Relaxed point defects in Fe3Se4S2 (Pm)

Each is one defect in a periodic cell, named by the atoms that it adds and removes. Nearby atoms may have rearranged, and its site needn't be the most stable one. Unless it was free, the lattice is the bulk crystal's, which may come from another functional.

Fe in place of one Se atom (Fe25S16Se31, charge -2, atomic moments summing to 3.9 μB), loosely relaxed in r2SCAN:
72
Lattice="7.4213 -7.035 0.009 7.4213 7.035 0.009 -1.7073 0 10.6792" pbc="T T T"
Fe 7.391 -3.508 0.025
Fe 7.428 0 0.015
Fe 7.391 3.507 0.024
Fe 11.079 -1.77 0.06
Fe 3.718 -1.74 0.061
Fe 14.701 0.002 0.072
Fe 3.719 1.741 0.06
Fe 11.08 1.772 0.06
Se 9.649 -3.554 0.59
Se 2.207 0.001 0.596
Se 9.646 0.002 0.612
Se 9.648 3.554 0.59
Se 7.031 -5.28 1.605
Se 7.067 -1.763 1.553
Se 7.066 1.761 1.553
Se 7.03 5.278 1.603
S 4.64 -1.759 2.123
S 12.054 -1.749 2.14
S 4.64 1.76 2.124
S 12.054 1.753 2.138
Se 9.509 -3.536 3.081
Se 2.072 -0.001 3.09
Se 9.499 0 3.087
Se 9.508 3.537 3.08
Fe 4.367 -3.525 3.574
Fe 4.377 0.001 3.568
Fe 11.749 -0.001 3.568
Fe 4.367 3.524 3.575
Fe 8.083 -5.286 3.699
Fe 8.069 -1.767 3.679
Fe 8.071 1.768 3.679
Fe 8.082 5.286 3.697
Se 6.625 -3.542 4.218
Se 6.622 0.002 4.201
Se 6.626 3.542 4.217
Se 14.004 0 4.497
Se 4.042 -1.783 5.106
Se 11.435 -1.741 5.11
Se 11.436 1.738 5.109
Se 4.041 1.781 5.104
S 9.008 -1.771 5.73
S 1.599 -1.712 5.735
S 1.596 1.717 5.737
S 9.009 1.775 5.729
Se 6.483 -3.609 6.685
Se 6.488 -0.001 6.662
Se 6.482 3.611 6.685
Fe 1.601 0.002 7.148
Fe 8.737 -3.528 7.194
Fe 5.093 -1.795 7.245
Fe 8.713 0.001 7.203
Fe 5.094 1.796 7.243
Fe 8.736 3.532 7.194
Fe 4.943 -5.329 7.252
Fe 4.935 5.325 7.253
Se 3.574 -3.511 7.748
Se 3.727 0.001 7.733
Se 10.949 0.001 7.741
Se 3.574 3.511 7.746
Fe -0.462 -0.001 8.437
S 1.188 -1.653 8.586
S 1.189 1.654 8.588
S 8.41 -1.776 8.678
S 8.41 1.778 8.675
S 5.777 -5.316 9.287
S 6.03 -1.775 9.257
S 6.03 1.777 9.255
S 5.775 5.317 9.288
Se 3.41 -3.508 10.195
Se 3.467 -0.001 10.197
Se 10.768 0 10.216
Se 3.408 3.509 10.197

Fe in place of one Se atom (Fe25S16Se31, charge -4), loosely relaxed in r2SCAN:
72
Lattice="7.4213 -7.035 0.009 7.4213 7.035 0.009 -1.7073 0 10.6792" pbc="T T T"
Fe 7.398 -3.528 0.012
Fe 7.426 0 0.01
Fe 7.398 3.526 0.017
Fe 3.753 -1.759 0.071
Fe 11.066 -1.772 0.054
Fe 14.61 0 0.072
Fe 3.752 1.758 0.072
Fe 11.066 1.773 0.056
Se 2.188 0 0.4
Se 9.649 -3.565 0.574
Se 9.637 0.001 0.608
Se 9.65 3.566 0.576
Se 7.08 -1.773 1.549
Se 7.082 1.771 1.55
Se 7.047 -5.293 1.587
Se 7.047 5.292 1.589
S 4.63 -1.754 2.127
S 12.046 -1.755 2.136
S 4.629 1.756 2.127
S 12.047 1.758 2.137
Se 9.509 -3.537 3.087
Se 2.06 0.002 3.08
Se 9.501 0 3.096
Se 9.507 3.537 3.088
Fe 4.369 -3.527 3.571
Fe 4.376 0.004 3.568
Fe 11.746 -0.001 3.562
Fe 4.369 3.526 3.572
Fe 8.077 -5.278 3.699
Fe 8.068 -1.767 3.678
Fe 8.069 1.767 3.682
Fe 8.078 5.28 3.695
Se 6.621 -3.539 4.212
Se 6.618 0.002 4.189
Se 6.621 3.541 4.21
Se 14.015 -0.001 4.474
Se 4.047 -1.785 5.101
Se 11.473 -1.732 5.118
Se 11.474 1.731 5.119
Se 4.046 1.785 5.103
S 8.995 -1.776 5.731
S 1.562 -1.706 5.739
S 1.563 1.709 5.738
S 8.997 1.777 5.731
Se 6.472 -3.604 6.705
Se 6.492 0 6.665
Se 6.473 3.604 6.703
Fe 1.597 -0.001 7.133
Fe 8.736 -3.53 7.191
Fe 5.094 -1.788 7.24
Fe 8.715 -0.001 7.205
Fe 5.095 1.789 7.244
Fe 8.734 3.531 7.196
Fe 4.908 -5.284 7.269
Fe 4.908 5.287 7.267
Se 3.572 -3.51 7.729
Se 3.717 0.001 7.721
Se 10.953 0.002 7.729
Se 3.572 3.514 7.729
S 1.225 -1.643 8.591
S 1.227 1.643 8.59
S 8.41 -1.778 8.668
S 8.412 1.778 8.669
Fe -0.304 0.002 8.829
S 5.76 -5.373 9.245
S 5.758 5.374 9.246
S 6.019 -1.78 9.256
S 6.021 1.782 9.257
Se 3.417 -3.521 10.198
Se 3.471 -0.001 10.204
Se 10.729 0 10.213
Se 3.418 3.52 10.201

Fe in place of one Se atom (Fe25S16Se31, charge +3, atomic moments summing to 2.9 μB), loosely relaxed in r2SCAN:
72
Lattice="7.4213 -7.035 0.009 7.4213 7.035 0.009 -1.7073 0 10.6792" pbc="T T T"
Fe 3.723 -1.746 0.03
Fe 7.432 -0.001 0.01
Fe 14.696 0.001 0.025
Fe 3.721 1.749 0.029
Fe 11.078 -1.772 0.066
Fe 11.078 1.771 0.067
Se 9.649 -3.557 0.592
Se 2.213 0 0.553
Se 9.647 -0.001 0.622
Se 9.651 3.557 0.596
Se 7.062 -1.776 1.54
Se 7.065 1.771 1.54
Se 6.995 -5.314 1.602
Se 6.997 5.313 1.603
S 4.683 -1.77 2.103
S 12.056 -1.742 2.137
S 12.05 1.745 2.139
S 4.687 1.771 2.101
Se 2.152 0.001 3.047
Se 9.507 -3.558 3.061
Se 9.486 0.001 3.073
Se 9.501 3.562 3.062
Fe 4.348 -3.521 3.57
Fe 4.378 0.002 3.555
Fe 11.739 -0.001 3.608
Fe 4.35 3.521 3.572
Fe 8.064 -5.433 3.72
Fe 8.062 -1.806 3.679
Fe 8.064 1.803 3.678
Fe 8.061 5.438 3.718
Se 6.603 -3.564 4.212
Se 6.63 0 4.2
Se 6.608 3.567 4.211
Se 13.917 -0.001 4.623
Se 4.041 -1.764 5.101
Se 11.38 -1.765 5.129
Se 4.044 1.763 5.104
Se 11.381 1.761 5.128
S 9.01 -1.768 5.727
S 1.658 -1.739 5.698
S 1.659 1.743 5.7
S 9.014 1.773 5.726
Se 6.476 0.001 6.645
Se 6.486 -3.605 6.661
Se 6.486 3.605 6.66
Fe 8.738 -3.526 7.186
Fe 5.079 -1.804 7.23
Fe 1.574 -0.002 7.153
Fe 8.694 -0.001 7.195
Fe 5.078 1.803 7.231
Fe 8.738 3.529 7.187
Fe 4.94 -5.301 7.265
Fe 4.941 5.3 7.266
Se 3.572 -3.521 7.754
Se 3.738 -0.001 7.779
Se 10.921 0.001 7.751
Se 3.571 3.522 7.752
S 1.222 -1.71 8.583
S 1.224 1.706 8.581
S 8.373 -1.78 8.682
Fe -0.328 0.005 8.73
S 8.375 1.779 8.68
S 6.061 -1.787 9.247
S 6.065 1.791 9.246
S 5.769 -5.298 9.276
S 5.768 5.305 9.276
Se 3.414 -3.52 10.19
Se 3.477 0 10.198
Se 10.744 -0.002 10.196
Se 3.417 3.52 10.19
Fe 5.697 -3.542 10.686
Fe 5.698 3.542 10.686

Fe in place of one Se atom (Fe25S16Se31, charge +1, atomic moments summing to 5 μB), loosely relaxed in r2SCAN:
72
Lattice="7.4213 -7.035 0.009 7.4213 7.035 0.009 -1.7073 0 10.6792" pbc="T T T"
Fe 7.405 -3.527 0.014
Fe 3.73 -1.746 0.042
Fe 7.432 -0.001 0.012
Fe 14.681 0.001 0.044
Fe 3.728 1.746 0.042
Fe 7.404 3.526 0.015
Fe 11.08 -1.772 0.064
Fe 11.08 1.773 0.066
Se 9.652 -3.556 0.592
Se 2.204 0 0.551
Se 9.649 0.001 0.62
Se 9.651 3.557 0.595
Se 7.069 -1.771 1.546
Se 7.07 1.767 1.546
Se 7.007 -5.304 1.598
Se 7.003 5.302 1.598
S 4.67 -1.766 2.112
S 12.054 -1.745 2.145
S 12.054 1.747 2.146
S 4.67 1.767 2.111
Se 2.122 0 3.043
Se 9.495 -3.55 3.066
Se 9.488 0 3.079
Se 9.494 3.55 3.066
Fe 4.346 -3.519 3.57
Fe 4.37 0.002 3.559
Fe 11.734 0 3.601
Fe 4.346 3.52 3.571
Fe 8.066 -5.38 3.71
Fe 8.061 -1.782 3.682
Fe 8.062 1.782 3.682
Fe 8.062 5.383 3.709
Se 6.612 -3.557 4.211
Se 6.62 0 4.198
Se 6.61 3.557 4.211
Se 13.96 0 4.602
Se 4.044 -1.767 5.101
Se 11.401 -1.759 5.124
Se 4.044 1.766 5.102
Se 11.402 1.757 5.123
S 9.009 -1.763 5.726
S 1.656 -1.75 5.696
S 1.655 1.754 5.695
S 9.012 1.767 5.726
Se 6.479 -3.605 6.669
Se 6.479 0.001 6.65
Se 6.48 3.606 6.67
Fe 1.578 -0.001 7.141
Fe 8.739 -3.524 7.183
Fe 5.077 -1.796 7.238
Fe 8.7 0.001 7.203
Fe 5.077 1.798 7.238
Fe 8.739 3.528 7.186
Fe 4.934 -5.304 7.259
Fe 4.933 5.302 7.26
Se 10.934 0 7.742
Se 3.572 3.523 7.749
Se 3.574 -3.522 7.75
Se 3.732 0 7.776
S 1.217 -1.691 8.58
S 1.219 1.69 8.579
S 8.389 -1.78 8.681
Fe -0.337 0.004 8.666
S 8.391 1.779 8.68
S 5.762 -5.316 9.271
S 6.052 -1.783 9.252
S 6.054 1.787 9.251
S 5.763 5.319 9.27
Se 3.417 -3.514 10.196
Se 3.477 -0.001 10.208
Se 10.747 0 10.202
Se 3.417 3.513 10.196

Fe in place of one Se atom (Fe25S16Se31, charge -1, atomic moments summing to 1.1 μB), loosely relaxed in r2SCAN:
72
Lattice="7.4213 -7.035 0.009 7.4213 7.035 0.009 -1.7073 0 10.6792" pbc="T T T"
Fe 7.407 -3.526 0.011
Fe 7.404 3.525 0.01
Fe 11.086 -1.768 0.058
Fe 3.731 -1.745 0.063
Fe 14.694 0.004 0.05
Fe 3.729 1.745 0.058
Fe 11.087 1.774 0.055
Se 9.66 -3.549 0.593
Se 2.219 0.001 0.56
Se 9.654 0.003 0.613
Se 9.658 3.551 0.595
Se 7.07 -1.763 1.549
Se 7.069 1.758 1.548
Se 7.025 -5.283 1.596
Se 7.023 5.284 1.598
S 4.649 -1.761 2.121
S 12.061 -1.747 2.141
S 4.649 1.759 2.121
S 12.059 1.753 2.141
Se 9.502 -3.535 3.073
Se 2.062 -0.001 3.083
Se 9.501 -0.001 3.084
Se 9.498 3.536 3.073
Fe 4.354 -3.524 3.572
Fe 4.36 0.002 3.561
Fe 11.753 0 3.578
Fe 4.355 3.525 3.57
Fe 8.078 -5.288 3.692
Fe 8.066 -1.767 3.681
Fe 8.068 1.768 3.678
Fe 8.077 5.289 3.695
Se 6.617 -3.54 4.214
Se 6.615 0.002 4.197
Se 6.617 3.54 4.213
Se 14.014 0.002 4.513
Se 4.037 -1.777 5.104
Se 11.437 -1.743 5.119
Se 11.435 1.741 5.117
Se 4.038 1.778 5.101
S 9.015 -1.766 5.725
S 1.622 -1.729 5.717
S 1.619 1.737 5.716
S 9.015 1.768 5.723
Se 6.478 -3.595 6.676
Se 6.481 -0.001 6.657
Se 6.479 3.599 6.675
Fe 8.733 -3.526 7.188
Fe 5.078 -1.791 7.242
Fe 1.559 0.004 7.156
Fe 8.707 0.001 7.2
Fe 5.08 1.793 7.238
Fe 8.733 3.53 7.193
Fe 4.929 -5.294 7.27
Fe 4.924 5.292 7.27
Se 3.567 -3.508 7.746
Se 3.705 0.002 7.737
Se 10.941 0.001 7.744
Se 3.564 3.508 7.744
S 1.204 -1.686 8.6
S 1.199 1.687 8.597
S 8.403 -1.774 8.678
Fe -0.391 -0.031 8.653
S 8.406 1.776 8.677
S 6.039 -1.778 9.249
S 6.036 1.782 9.246
S 5.764 -5.3 9.266
S 5.748 5.292 9.275
Se 3.417 -3.504 10.199
Se 3.478 -0.002 10.193
Se 10.76 0.003 10.211
Se 3.413 3.509 10.199
Fe 5.732 0.001 10.682

Fe in place of one Se atom (Fe25S16Se31, charge -3, atomic moments summing to 1.1 μB), loosely relaxed in r2SCAN:
72
Lattice="7.4213 -7.035 0.009 7.4213 7.035 0.009 -1.7073 0 10.6792" pbc="T T T"
Fe 7.396 -3.512 0.022
Fe 7.43 0 0.009
Fe 7.394 3.511 0.023
Fe 3.736 -1.75 0.064
Fe 11.078 -1.771 0.06
Fe 14.651 0 0.076
Fe 3.736 1.75 0.062
Fe 11.08 1.773 0.06
Se 2.206 0.001 0.521
Se 9.651 -3.557 0.584
Se 9.646 0.001 0.612
Se 9.65 3.557 0.587
Se 7.08 -1.767 1.548
Se 7.08 1.764 1.547
Se 7.035 -5.285 1.592
Se 7.033 5.282 1.592
S 4.642 -1.758 2.123
S 12.054 -1.755 2.143
S 4.641 1.759 2.123
S 12.054 1.759 2.143
Se 9.507 -3.532 3.08
Se 2.056 0 3.079
Se 9.498 0 3.093
Se 9.505 3.533 3.081
Fe 4.362 -3.523 3.573
Fe 4.361 0.002 3.56
Fe 11.743 0 3.568
Fe 4.361 3.525 3.573
Fe 8.082 -5.281 3.694
Fe 8.064 -1.766 3.682
Fe 8.066 1.766 3.682
Fe 8.08 5.281 3.691
Se 6.619 -3.539 4.214
Se 6.613 0.002 4.191
Se 6.618 3.54 4.212
Se 14.018 -0.001 4.494
Se 4.044 -1.782 5.102
Se 11.47 -1.734 5.12
Se 11.471 1.733 5.12
Se 4.043 1.782 5.102
S 9.006 -1.771 5.73
S 1.596 -1.716 5.727
S 1.595 1.719 5.727
S 9.008 1.773 5.729
Se 6.473 -3.599 6.688
Se 6.492 0 6.661
Se 6.473 3.599 6.687
Fe 1.594 0 7.143
Fe 8.733 -3.531 7.187
Fe 5.089 -1.785 7.243
Fe 8.713 0 7.208
Fe 5.09 1.786 7.243
Fe 8.732 3.533 7.19
Fe 4.911 -5.278 7.267
Fe 4.909 5.279 7.266
Se 3.563 -3.506 7.732
Se 3.717 0.001 7.725
Se 10.957 0.001 7.729
Se 3.564 3.508 7.731
S 1.198 -1.66 8.584
S 1.198 1.661 8.582
S 8.414 -1.779 8.675
Fe -0.36 0.002 8.673
S 8.416 1.779 8.675
S 5.762 -5.326 9.266
S 6.025 -1.776 9.255
S 6.026 1.778 9.255
S 5.762 5.325 9.265
Se 3.415 -3.509 10.198
Se 3.47 -0.001 10.2
Se 10.75 -0.001 10.214
Se 3.414 3.51 10.2

Fe in place of one S atom (Fe25S15Se32, charge +2), loosely relaxed in r2SCAN:
72
Lattice="7.4213 -7.035 0.009 7.4213 7.035 0.009 -1.7073 0 10.6792" pbc="T T T"
Fe 7.415 -0.014 0.01
Fe 7.416 3.535 0.012
Fe 3.676 -1.759 0.05
Fe 11.1 -1.754 0.058
Fe 3.693 1.759 0.099
Fe 11.092 1.763 0.075
Se 9.661 -3.502 0.62
Se 2.241 -0.008 0.615
Se 9.649 -0.003 0.619
Se 9.649 3.525 0.622
Se 7.067 -5.274 1.508
Se 7.047 -1.768 1.578
Se 7.058 1.758 1.561
Se 7.048 5.288 1.577
S 4.651 -1.76 2.12
S 12.074 -1.747 2.129
S 4.662 1.766 2.129
S 12.07 1.764 2.125
Se 9.509 -3.511 3.084
Se 2.088 0.002 3.077
Se 9.514 0.005 3.083
Se 9.512 3.523 3.086
Fe 4.363 -3.523 3.581
Fe 4.358 0.003 3.576
Fe 11.784 0.011 3.586
Fe 4.358 3.524 3.577
Fe 8.076 -5.274 3.673
Fe 8.075 -1.758 3.695
Fe 8.082 1.762 3.693
Fe 8.078 5.284 3.699
Se 6.615 -3.527 4.22
Se 6.617 0.002 4.222
Se 14.034 0.018 4.23
Se 6.616 3.525 4.22
Se 4.009 -1.759 5.12
Se 11.428 -1.753 5.131
Se 4.005 1.761 5.126
Se 11.431 1.763 5.141
S 1.611 -1.754 5.732
S 9.034 -1.751 5.739
S 1.616 1.765 5.726
S 9.03 1.766 5.746
Se 6.479 -3.519 6.7
Se -0.945 0.007 6.691
Se 6.472 0.005 6.67
Se 6.471 3.52 6.668
Fe 8.731 -3.491 7.209
Fe 5.049 -1.764 7.241
Fe 1.31 -0.022 7.196
Fe 8.734 0.008 7.218
Fe 8.728 3.52 7.221
Fe 5.049 5.288 7.245
Fe 5.051 1.762 7.252
Fe 5.081 -5.271 7.406
Se 3.563 -3.493 7.776
Se 3.579 0.004 7.774
Se 10.988 -0.014 7.787
Se 3.579 3.52 7.776
S 0.979 -1.756 8.672
S 8.403 -1.755 8.679
S 0.932 1.763 8.714
S 8.39 1.76 8.692
S 6.042 -1.766 9.238
S 6.04 5.292 9.241
Fe 6.207 -5.27 9.289
S 6.034 1.766 9.258
Se 3.424 -3.529 10.173
Se 3.431 0.002 10.185
Se 10.845 0.019 10.185
Se 3.431 3.518 10.186
Fe 5.716 -7 10.623
Fe 5.717 -3.535 10.622

Fe in place of one S atom (Fe25S15Se32, charge -2, atomic moments summing to 3.9 μB), loosely relaxed in r2SCAN:
72
Lattice="7.4213 -7.035 0.009 7.4213 7.035 0.009 -1.7073 0 10.6792" pbc="T T T"
Fe 7.39 -0.001 0.024
Fe 7.391 3.515 0.026
Fe 7.364 -3.483 0.077
Fe 3.654 -1.754 0.06
Fe 11.078 -1.764 0.069
Fe 14.789 -0.035 0.09
Fe 3.704 1.759 0.116
Fe 11.07 1.758 0.069
Se 9.619 -3.526 0.61
Se 2.198 0.013 0.598
Se 9.634 -0.006 0.614
Se 9.633 3.523 0.615
Se 7.052 -5.277 1.519
Se 7.038 -1.745 1.584
Se 7.044 1.756 1.566
Se 7.04 5.259 1.586
S 12.045 -1.775 2.144
S 4.622 -1.74 2.132
S 4.619 1.76 2.15
S 12.046 1.759 2.125
Se 9.488 -3.509 3.103
Se 2.067 -0.009 3.093
Se 9.49 0.002 3.092
Se 9.49 3.516 3.095
Fe 4.339 -3.514 3.56
Fe 4.338 0.003 3.602
Fe 11.756 -0.002 3.578
Fe 4.336 3.514 3.6
Fe 8.062 -5.277 3.682
Fe 8.057 -1.747 3.708
Fe 8.047 1.759 3.69
Fe 8.057 5.264 3.713
Se 6.6 -3.513 4.218
Se 6.596 0.004 4.229
Se 14.021 -0.003 4.227
Se 6.594 3.515 4.229
Se 4.009 -1.775 5.133
Se 11.426 -1.747 5.144
Se 3.996 1.758 5.139
Se 11.422 1.76 5.09
S 1.581 -1.757 5.749
S 1.583 1.76 5.735
S 8.993 1.761 5.738
S 9.003 -1.757 5.755
Se 6.444 -3.565 6.746
Se -0.981 0.047 6.73
Se 6.459 -0.009 6.697
Se 6.459 3.525 6.698
Fe 4.971 -5.272 7.128
Fe 8.751 -3.493 7.203
Fe 1.326 -0.026 7.196
Fe 8.713 -0.001 7.232
Fe 8.713 3.517 7.231
Fe 5.034 -1.764 7.267
Fe 5.038 1.757 7.257
Fe 5.033 5.282 7.269
Se 3.573 -3.539 7.77
Se 3.575 -0.005 7.775
Se 10.995 0.028 7.776
Se 3.576 3.523 7.776
S 0.995 -1.764 8.675
S 8.422 -1.755 8.684
S 1.049 1.759 8.685
S 8.403 1.757 8.689
Fe 6.201 -5.284 9.228
S 5.984 -1.775 9.285
S 5.998 1.759 9.271
S 5.986 5.293 9.287
Se 3.41 -3.528 10.201
Se 3.408 -0.002 10.206
Se 10.837 0.011 10.21
Se 3.41 3.518 10.207

Fe in place of one S atom (Fe25S15Se32, charge -4), loosely relaxed in r2SCAN:
72
Lattice="7.4213 -7.035 0.009 7.4213 7.035 0.009 -1.7073 0 10.6792" pbc="T T T"
Fe 3.704 -1.775 0.082
Fe 11.129 -1.745 0.086
Fe 11.087 1.757 0.066
Se 9.705 -3.569 0.379
Se 2.285 0.054 0.37
Se 9.66 0.007 0.612
Se 9.659 3.509 0.615
Se 7.393 -5.278 1.541
Se 7.12 -1.767 1.542
Se 7.121 5.278 1.54
Se 6.935 1.756 1.592
Fe 2.263 1.761 1.948
S 12.045 -1.781 2.17
S 4.625 -1.736 2.159
S 12.04 1.759 2.159
Se 9.514 0.013 3.099
Se 9.516 3.506 3.102
Se 9.566 -3.51 3.328
Se 2.145 -0.007 3.315
Fe 4.346 -3.51 3.611
Fe 11.764 -0.006 3.618
Fe 8.075 -1.736 3.688
Fe 8.123 1.76 3.722
Fe 4.341 3.593 3.747
Fe 8.073 5.254 3.684
Fe 4.341 -0.072 3.75
Fe 8.116 -5.277 3.883
Se 6.619 -3.513 4.207
Se 6.621 0.026 4.187
Se 14.038 -0.005 4.214
Se 6.619 3.494 4.187
Se 4.103 1.758 5.134
Se 11.448 1.759 5.137
Se 4.064 -1.795 5.16
Se 11.484 -1.722 5.17
S 1.599 -1.798 5.755
S 9.022 -1.713 5.764
S 1.614 1.758 5.806
S 9.02 1.76 5.756
Se 6.49 -3.511 6.689
Se -0.931 -0.006 6.677
Se 6.499 -0.005 6.694
Se 6.499 3.522 6.694
Fe 5.045 -5.276 7.233
Fe 8.757 -3.509 7.194
Fe 1.335 -0.009 7.19
Fe 8.75 0.012 7.235
Fe 8.752 3.506 7.23
Fe 5.066 -1.769 7.265
Fe 5.082 1.758 7.263
Fe 5.069 5.285 7.266
Se 3.59 -3.523 7.785
Se 3.614 -0.019 7.771
Se 11.013 0.007 7.795
Se 3.615 3.538 7.771
S 1.073 1.759 8.526
S 1.04 -1.774 8.675
S 8.465 -1.749 8.684
S 8.445 1.76 8.696
S 5.98 -5.275 9.224
S 5.999 -1.733 9.268
S 6.022 1.758 9.291
S 6.005 5.255 9.266
Se 3.432 -3.532 10.232
Se 3.431 0.03 10.233
Se 10.854 0.013 10.241
Se 3.434 3.485 10.234
Fe 1.922 1.76 10.393
Fe 5.716 -3.482 10.628
Fe 5.717 7.001 10.63
Fe 5.738 -0.002 10.673
Fe 5.742 3.517 10.669

Fe in place of one S atom (Fe25S15Se32, charge -1, atomic moments summing to 2.9 μB), loosely relaxed in r2SCAN:
72
Lattice="7.4213 -7.035 0.009 7.4213 7.035 0.009 -1.7073 0 10.6792" pbc="T T T"
Fe 7.365 -3.474 0.041
Fe 7.395 -0.002 0.026
Fe 7.397 3.517 0.026
Fe 3.656 -1.757 0.06
Fe 11.079 -1.762 0.066
Fe 14.789 -0.04 0.052
Fe 3.706 1.757 0.11
Fe 11.071 1.758 0.069
Se 9.625 -3.522 0.61
Se 2.206 0.005 0.604
Se 9.635 -0.006 0.62
Se 9.636 3.521 0.621
Se 7.042 -5.277 1.508
Se 7.035 -1.749 1.586
Se 7.041 1.757 1.569
Se 7.037 5.263 1.584
S 12.049 -1.768 2.14
S 4.627 -1.748 2.131
S 4.622 1.76 2.144
S 12.047 1.76 2.129
Se 9.489 -3.511 3.095
Se 2.066 -0.006 3.087
Se 9.493 0.001 3.094
Se 9.493 3.517 3.096
Fe 4.343 -3.516 3.575
Fe 4.339 0.004 3.596
Fe 11.762 -0.001 3.586
Fe 4.339 3.514 3.596
Fe 8.058 -5.276 3.678
Fe 8.059 -1.751 3.708
Fe 8.058 1.758 3.695
Fe 8.057 5.27 3.707
Se 6.602 -3.518 4.224
Se 6.599 0.003 4.23
Se 14.022 0.003 4.235
Se 6.597 3.516 4.229
Se 3.998 -1.768 5.132
Se 11.42 -1.751 5.142
Se 3.993 1.758 5.136
Se 11.419 1.759 5.114
S 1.582 -1.761 5.745
S 1.59 1.761 5.73
S 9.005 1.762 5.747
S 9.005 -1.753 5.754
Se 6.447 -3.548 6.727
Se -0.976 0.031 6.72
Se 6.454 -0.003 6.69
Se 6.454 3.52 6.69
Fe 4.979 -5.275 7.205
Fe 8.743 -3.486 7.203
Fe 1.322 -0.032 7.195
Fe 8.709 0.004 7.232
Fe 8.707 3.514 7.232
Fe 5.03 -1.761 7.263
Fe 5.031 1.758 7.26
Fe 5.029 5.278 7.266
Se 3.559 -3.523 7.782
Se 3.571 -0.006 7.777
Se 10.981 0.008 7.791
Se 3.57 3.523 7.778
S 0.987 -1.764 8.675
S 8.409 -1.757 8.684
S 1.057 1.756 8.679
S 8.391 1.757 8.693
Fe 6.233 -5.274 9.26
S 5.99 -1.764 9.274
S 6.001 1.759 9.271
S 5.992 5.282 9.274
Se 3.399 -3.523 10.191
Se 3.412 -0.004 10.205
Se 10.823 0.005 10.2
Se 3.413 3.519 10.205

Fe in place of one S atom (Fe25S15Se32, charge -3, atomic moments summing to 3 μB), loosely relaxed in r2SCAN:
72
Lattice="7.4213 -7.035 0.009 7.4213 7.035 0.009 -1.7073 0 10.6792" pbc="T T T"
Fe 3.715 -1.785 0.071
Fe 11.138 -1.736 0.076
Fe 11.097 1.757 0.076
Se 9.726 -3.53 0.401
Se 2.305 0.012 0.393
Se 9.66 0.008 0.617
Se 9.658 3.507 0.619
Se 7.106 -1.759 1.55
Se 7.11 5.272 1.548
Se 7.31 -5.277 1.551
Se 6.911 1.758 1.615
Fe 2.415 1.761 1.93
S 12.068 -1.771 2.144
S 4.645 -1.745 2.135
S 12.063 1.76 2.152
Se 9.519 0.021 3.099
Se 9.519 3.498 3.102
Se 9.539 -3.463 3.31
Se 2.116 -0.056 3.299
Fe 4.36 -3.512 3.603
Fe 11.78 -0.007 3.611
Fe 8.07 -1.717 3.71
Fe 4.362 -0.061 3.718
Fe 8.116 1.759 3.733
Fe 4.359 3.591 3.723
Fe 8.065 5.234 3.707
Fe 8.102 -5.275 3.844
Se 6.618 -3.499 4.219
Se 6.631 0.023 4.211
Se 14.04 -0.015 4.226
Se 6.629 3.496 4.213
Se 4.092 1.761 5.127
Se 11.454 1.759 5.136
Se 4.043 -1.8 5.168
Se 11.464 -1.715 5.176
S 1.593 -1.801 5.761
S 9.012 -1.714 5.77
S 1.602 1.76 5.784
S 9.031 1.76 5.763
Se 6.482 -3.517 6.687
Se -0.938 -0.001 6.676
Se 6.492 -0.002 6.696
Se 6.492 3.517 6.698
Fe 5.038 -5.277 7.238
Fe 8.742 -3.509 7.191
Fe 1.322 -0.007 7.184
Fe 8.747 0.012 7.237
Fe 8.748 3.504 7.236
Fe 5.067 -1.771 7.266
Fe 5.072 1.757 7.259
Fe 5.068 5.286 7.264
Se 3.59 -3.523 7.786
Se 3.605 -0.021 7.764
Se 11.012 0.008 7.796
Se 3.605 3.539 7.763
S 1.05 1.757 8.524
S 1.039 -1.778 8.673
S 8.461 -1.742 8.68
S 8.441 1.759 8.702
S 6.001 -5.274 9.223
S 6.008 -1.733 9.272
S 6.018 1.758 9.292
S 6.01 5.253 9.271
Se 3.445 -3.538 10.223
Se 3.425 0.034 10.219
Se 10.865 0.018 10.23
Se 3.426 3.477 10.22
Fe 1.904 1.757 10.386
Fe 5.733 -3.487 10.651
Fe 5.731 0.002 10.679
Fe 5.732 3.513 10.675
Fe 5.732 7.005 10.652

Se in place of one Fe atom (Fe23S16Se33, charge +2), loosely relaxed in r2SCAN:
72
Lattice="7.4213 -7.035 0.009 7.4213 7.035 0.009 -1.7073 0 10.6792" pbc="T T T"
Fe 7.416 -3.519 0.015
Fe 7.426 -0.002 0.013
Fe 7.414 3.515 0.017
Fe 3.683 -1.78 0.065
Fe 11.108 -1.755 0.071
Fe 3.683 1.776 0.065
Fe 11.108 1.751 0.072
Se 9.66 -3.499 0.633
Se 2.244 0 0.614
Se 9.665 -0.001 0.624
Se 9.658 3.495 0.635
Se 7.063 -5.277 1.552
Se 7.066 -1.755 1.557
Se 7.065 1.748 1.557
Se 7.06 5.272 1.555
S 4.668 -1.761 2.121
S 12.086 -1.751 2.128
S 12.086 1.75 2.128
S 4.669 1.761 2.121
Se 9.514 -3.502 3.066
Se 2.087 -0.001 3.069
Se 9.509 -0.002 3.079
Se 9.513 3.499 3.068
Fe 4.364 -3.519 3.561
Fe 4.349 -0.002 3.581
Fe 11.779 -0.001 3.582
Fe 4.363 3.518 3.564
Fe 8.078 -5.258 3.683
Fe 8.079 -1.755 3.692
Fe 8.078 1.752 3.692
Fe 8.082 5.256 3.684
Se 6.615 -3.508 4.2
Se 6.621 -0.001 4.212
Se 14.044 -0.001 4.198
Se 6.616 3.507 4.202
Se 4.043 -1.771 5.114
Se 11.417 -1.773 5.129
Se 4.044 1.764 5.113
Se 11.417 1.77 5.127
S 1.665 -1.953 5.622
S 1.662 1.953 5.617
S 9.037 -1.742 5.739
S 9.036 1.74 5.738
Se 13.718 -0.001 6.633
Se 6.474 -3.52 6.655
Se 6.494 -0.003 6.659
Se 6.474 3.518 6.654
Fe 8.725 -3.462 7.226
Se 1.309 -0.001 7.224
Fe 8.726 -0.002 7.215
Fe 8.73 3.459 7.222
Fe 5.025 -5.265 7.254
Fe 5.077 -1.776 7.256
Fe 5.078 1.773 7.255
Fe 5.024 5.26 7.255
Se 3.579 -3.521 7.788
Se 3.77 -0.002 7.821
Se 10.975 -0.001 7.792
Se 3.578 3.517 7.788
S 8.417 -1.741 8.694
S 8.415 1.734 8.694
S 0.957 -1.949 8.794
S 0.95 1.943 8.793
S 6.004 -5.269 9.267
S 6.067 -1.772 9.26
S 6.066 1.772 9.259
S 6.002 5.268 9.269
Se 3.434 -3.529 10.199
Se 3.428 -0.002 10.212
Se 10.848 -0.002 10.199
Se 3.433 3.526 10.197
Fe -1.701 -0.001 10.669
